Relaxed structures: P42/mnm ZnF2(100) on C2/c Nb2O5(001)

4 cells of ZnF2(100) on 2 of Nb2O5(001), with [010] along [010]; the film is strained by +4.0% and +1.9% in the plane and −4.4% along its normal. The learned potential PET-MAD placed the film on the substrate, for up to three pairs of terminations. DFT then relaxed up to 6 Å on each side of the interface, with the rest of the substrate held and the rest of the film rigid, and the same atoms of each slab alone.

The interface (64 F, 28 Nb, 70 O and 32 Zn atoms), relaxed in r2SCAN+rVV10:
194
Lattice="4.868 0 0 0 12.77 0 0 0 51.2" pbc="T T F"
O 4.671 0.32 6.71
O 2.237 6.705 6.71
O 2.279 1.423 7.658
O 4.713 7.808 7.658
O 0.837 4.542 7.864
O 3.271 10.927 7.864
Nb 3.737 0.073 8.106
Nb 1.303 6.458 8.106
Nb 1.222 2.748 8.454
Nb 3.656 9.133 8.454
O 4.513 1.913 9.011
O 2.079 8.298 9.011
O 2.74 5.799 9.416
O 0.306 12.184 9.416
O 2.129 3 9.955
O 4.563 9.386 9.955
O 2.753 0.402 10.364
O 0.319 6.787 10.364
O 4.367 3.965 10.947
O 1.933 10.35 10.947
Nb 3.684 2.138 11.042
Nb 3.683 5.736 10.976
Nb 1.25 8.523 11.042
Nb 1.25 12.121 10.976
O 0.351 1.166 11.671
O 2.785 7.551 11.671
O 2.153 5.054 12.18
O 4.587 11.439 12.18
O 2.71 2.166 12.54
O 0.276 8.551 12.54
O 4.516 6.043 13.05
O 2.082 12.428 13.05
Nb 1.175 1.456 13.706
O 0.486 3.24 13.702
Nb 1.175 5.024 13.698
Nb 3.609 7.841 13.706
O 2.92 9.625 13.702
Nb 3.609 11.409 13.698
O 4.516 0.438 14.354
O 2.082 6.823 14.354
O 2.71 4.315 14.864
O 0.276 10.7 14.864
O 2.158 1.446 15.217
O 4.592 7.831 15.217
O 0.352 5.323 15.727
O 2.786 11.708 15.727
Nb 3.693 0.736 16.383
O 4.382 2.52 16.379
Nb 3.693 4.304 16.375
Nb 1.259 7.121 16.383
O 1.948 8.905 16.379
Nb 1.259 10.689 16.375
O 2.786 6.103 17.032
O 0.352 12.488 17.032
O 2.158 3.595 17.542
O 4.592 9.98 17.542
O 2.71 0.726 17.894
O 0.276 7.111 17.894
O 4.516 4.603 18.404
O 2.082 10.988 18.404
Nb 1.175 0.016 19.06
O 0.486 1.8 19.056
Nb 1.175 3.584 19.053
Nb 3.609 6.401 19.06
O 2.92 8.185 19.056
Nb 3.609 9.969 19.053
O 2.082 5.382 19.709
O 4.516 11.768 19.709
O 2.713 2.853 20.197
O 0.268 9.251 20.227
O 4.591 6.386 20.571
O 2.159 12.76 20.574
O 0.354 3.871 21.084
O 2.787 10.254 21.092
O 4.39 1.077 21.749
Nb 3.674 2.872 21.712
Nb 1.27 5.685 21.744
O 1.941 7.475 21.737
Nb 1.256 9.267 21.726
Nb 3.705 12.074 21.757
O 2.805 4.673 22.338
O 0.363 11.047 22.398
O 2.193 2.117 22.912
O 4.639 8.512 22.972
O 0.312 5.651 23.277
O 2.759 12.015 23.292
O 4.495 3.141 23.752
O 2.063 9.518 23.785
Nb 1.171 2.343 24.387
O 3.003 6.827 24.449
Nb 3.604 8.677 24.415
O 0.697 0.436 24.515
Nb 3.626 5.045 24.474
Nb 1.195 11.402 24.5
O 2.133 3.946 24.878
O 4.516 10.359 25.061
O 4.49 4.86 26.016
O 2.081 11.158 26.029
F 4.056 8.207 26.313
F 1.297 2.159 26.407
F 4.188 0.267 26.815
F 1.517 6.708 26.946
Zn 3.699 11.213 27.068
Zn 0.616 5.036 27.606
Zn 0.506 8.091 27.806
Zn 0.407 1.45 27.988
F 4.52 9.812 28.289
F 4.601 3.293 28.498
F 4.446 6.504 28.633
F 2.506 11.364 28.791
F 2.219 1.705 28.94
F 2.096 4.873 28.895
F 2.089 8.255 29.01
F 4.833 0.103 29.247
Zn 3.039 3.345 29.874
Zn 2.952 6.542 29.889
Zn 3.05 9.782 29.923
Zn 3.045 0.15 30.017
F 3.892 4.959 30.818
F 3.967 8.164 30.757
F 3.869 1.858 30.933
F 3.829 11.246 31.004
F 1.464 3.376 31.184
F 1.471 6.554 31.189
F 1.455 9.752 31.189
F 1.568 0.165 31.323
Zn 0.58 1.768 32.148
Zn 0.58 4.96 32.148
Zn 0.58 8.153 32.148
Zn 0.58 11.345 32.148
F 4.526 0.176 33.061
F 4.526 3.369 33.061
F 4.526 6.561 33.061
F 4.526 9.754 33.061
F 2.091 1.772 33.476
F 2.091 4.965 33.476
F 2.091 8.157 33.476
F 2.091 11.35 33.476
Zn 3.012 0.171 34.388
Zn 3.012 3.364 34.388
Zn 3.012 6.556 34.388
Zn 3.012 9.748 34.388
F 3.932 1.761 35.301
F 3.932 4.953 35.301
F 3.932 8.146 35.301
F 3.932 11.338 35.301
F 1.498 0.166 35.713
F 1.498 3.358 35.713
F 1.498 6.551 35.713
F 1.498 9.743 35.713
Zn 0.58 1.768 36.625
Zn 0.58 4.96 36.625
Zn 0.58 8.153 36.625
Zn 0.58 11.345 36.625
F 4.526 0.176 37.538
F 4.526 3.369 37.538
F 4.526 6.561 37.538
F 4.526 9.754 37.538
F 2.091 1.772 37.954
F 2.091 4.965 37.954
F 2.091 8.157 37.954
F 2.091 11.35 37.954
Zn 3.012 0.171 38.865
Zn 3.012 3.364 38.865
Zn 3.012 6.556 38.865
Zn 3.012 9.748 38.865
F 3.928 1.766 39.782
F 3.928 4.958 39.782
F 3.928 8.151 39.782
F 3.928 11.343 39.782
F 1.496 0.173 40.193
F 1.496 3.365 40.193
F 1.496 6.558 40.193
F 1.496 9.75 40.193
Zn 0.578 1.769 41.111
Zn 0.578 4.962 41.111
Zn 0.578 8.154 41.111
Zn 0.578 11.347 41.111
F 4.513 0.173 42.02
F 4.513 3.365 42.02
F 4.513 6.558 42.02
F 4.513 9.75 42.02
F 2.002 1.769 42.501
F 2.002 4.961 42.501
F 2.002 8.154 42.501
F 2.002 11.346 42.501
Zn 3.06 0.164 43.394
Zn 3.06 3.356 43.394
Zn 3.06 6.549 43.394
Zn 3.06 9.741 43.394
F 3.602 1.758 44.361
F 3.602 4.951 44.361
F 3.602 8.143 44.361
F 3.602 11.336 44.361

The strained slab of P42/mnm ZnF2(100) alone (64 F and 32 Zn atoms), relaxed in r2SCAN+rVV10:
96
Lattice="4.868 0 0 0 12.77 0 0 0 30.72" pbc="T T F"
F 0.881 3.089 6.519
F 0.88 6.282 6.519
F 0.881 9.475 6.52
F 0.88 12.667 6.52
Zn 0.361 1.494 7.495
Zn 0.361 4.686 7.494
Zn 0.361 7.879 7.494
Zn 0.361 11.071 7.494
F 4.157 3.091 8.381
F 4.157 6.285 8.38
F 4.156 9.476 8.38
F 4.156 12.668 8.381
F 1.804 1.495 8.861
F 1.804 4.687 8.86
F 1.805 7.879 8.859
F 1.805 11.072 8.859
Zn 2.741 3.091 9.772
Zn 2.741 6.284 9.772
Zn 2.741 9.476 9.772
Zn 2.74 12.669 9.772
F 3.66 1.495 10.684
F 3.66 4.688 10.684
F 3.661 7.88 10.683
F 3.66 11.073 10.682
F 1.223 3.09 11.088
F 1.222 6.283 11.088
F 1.222 9.475 11.088
F 1.222 12.668 11.088
Zn 0.306 1.494 12.004
Zn 0.306 4.686 12.004
Zn 0.306 7.879 12.004
Zn 0.306 11.071 12.004
F 4.252 3.095 12.916
F 4.252 6.287 12.916
F 4.252 9.479 12.916
F 4.252 12.672 12.916
F 1.817 1.498 13.332
F 1.817 4.691 13.332
F 1.817 7.883 13.332
F 1.817 11.076 13.332
Zn 2.739 3.09 14.244
Zn 2.739 6.282 14.244
Zn 2.739 9.475 14.244
Zn 2.739 12.667 14.244
F 3.659 1.487 15.157
F 3.659 4.679 15.157
F 3.659 7.872 15.157
F 3.659 11.064 15.157
F 1.225 3.084 15.568
F 1.225 6.277 15.568
F 1.225 9.469 15.568
F 1.225 12.662 15.568
Zn 0.306 1.494 16.481
Zn 0.306 4.686 16.481
Zn 0.306 7.879 16.481
Zn 0.306 11.071 16.481
F 4.252 3.095 17.394
F 4.252 6.287 17.394
F 4.252 9.479 17.394
F 4.252 12.672 17.394
F 1.817 1.498 17.809
F 1.817 4.691 17.809
F 1.817 7.883 17.809
F 1.817 11.076 17.809
Zn 2.739 3.09 18.721
Zn 2.739 6.282 18.721
Zn 2.739 9.475 18.721
Zn 2.739 12.667 18.721
F 3.655 1.492 19.637
F 3.655 4.684 19.637
F 3.655 7.877 19.637
F 3.655 11.069 19.637
F 1.223 3.091 20.049
F 1.223 6.284 20.049
F 1.223 9.476 20.049
F 1.223 12.669 20.049
Zn 0.305 1.495 20.966
Zn 0.305 4.688 20.966
Zn 0.305 7.88 20.966
Zn 0.305 11.073 20.966
F 4.24 3.091 21.876
F 4.24 6.284 21.876
F 4.24 9.476 21.876
F 4.24 12.669 21.876
F 1.729 1.495 22.356
F 1.729 4.687 22.356
F 1.729 7.88 22.356
F 1.729 11.072 22.356
Zn 2.787 3.082 23.25
Zn 2.787 6.275 23.25
Zn 2.787 9.467 23.25
Zn 2.787 12.66 23.25
F 3.329 1.484 24.216
F 3.329 4.677 24.216
F 3.329 7.869 24.216
F 3.329 11.062 24.216
